Relaxed crystal structures

AgCuCdSiS4 (I-4), relaxed in HSE06:
{"group": "I-4", "cell": {"a": 5.548, "c": 10.847}, "sites": [["Ag", "2a", 0, 0, 0], ["Cu", "2b", 0, 0, 0.5], ["Cd", "2c", 0, 0.5, 0.25], ["Si", "2d", 0, 0.5, 0.75], ["S", "8g", 0.2006, 0.2664, 0.6311]]}

AgCuCdSnSe4 (I-4), relaxed in HSE06:
{"group": "I-4", "cell": {"a": 5.902, "c": 12.17}, "sites": [["Ag", "2a", 0, 0, 0], ["Cu", "2c", 0, 0.5, 0.25], ["Cd", "2b", 0, 0, 0.5], ["Sn", "2d", 0, 0.5, 0.75], ["Se", "8g", 0.2428, 0.2558, 0.1343]]}

AgCuCdSnSe4 (I-4), relaxed in HSE06:
{"group": "I-4", "cell": {"a": 6.04, "c": 11.62}, "sites": [["Cu", "2a", 0, 0, 0], ["Ag", "2c", 0, 0.5, 0.25], ["Cd", "2b", 0, 0, 0.5], ["Sn", "2d", 0, 0.5, 0.75], ["Se", "8g", 0.2434, 0.2268, 0.1207]]}

CuCd2GaSe4 (I-42m), relaxed in HSE06:
{"group": "I-42m", "cell": {"a": 5.878, "c": 11.791}, "sites": [["Cu", "2a", 0, 0, 0], ["Cd", "4d", 0, 0.5, 0.25], ["Ga", "2b", 0, 0, 0.5], ["Se", "8i", 0.2533, 0.2533, 0.1114]]}
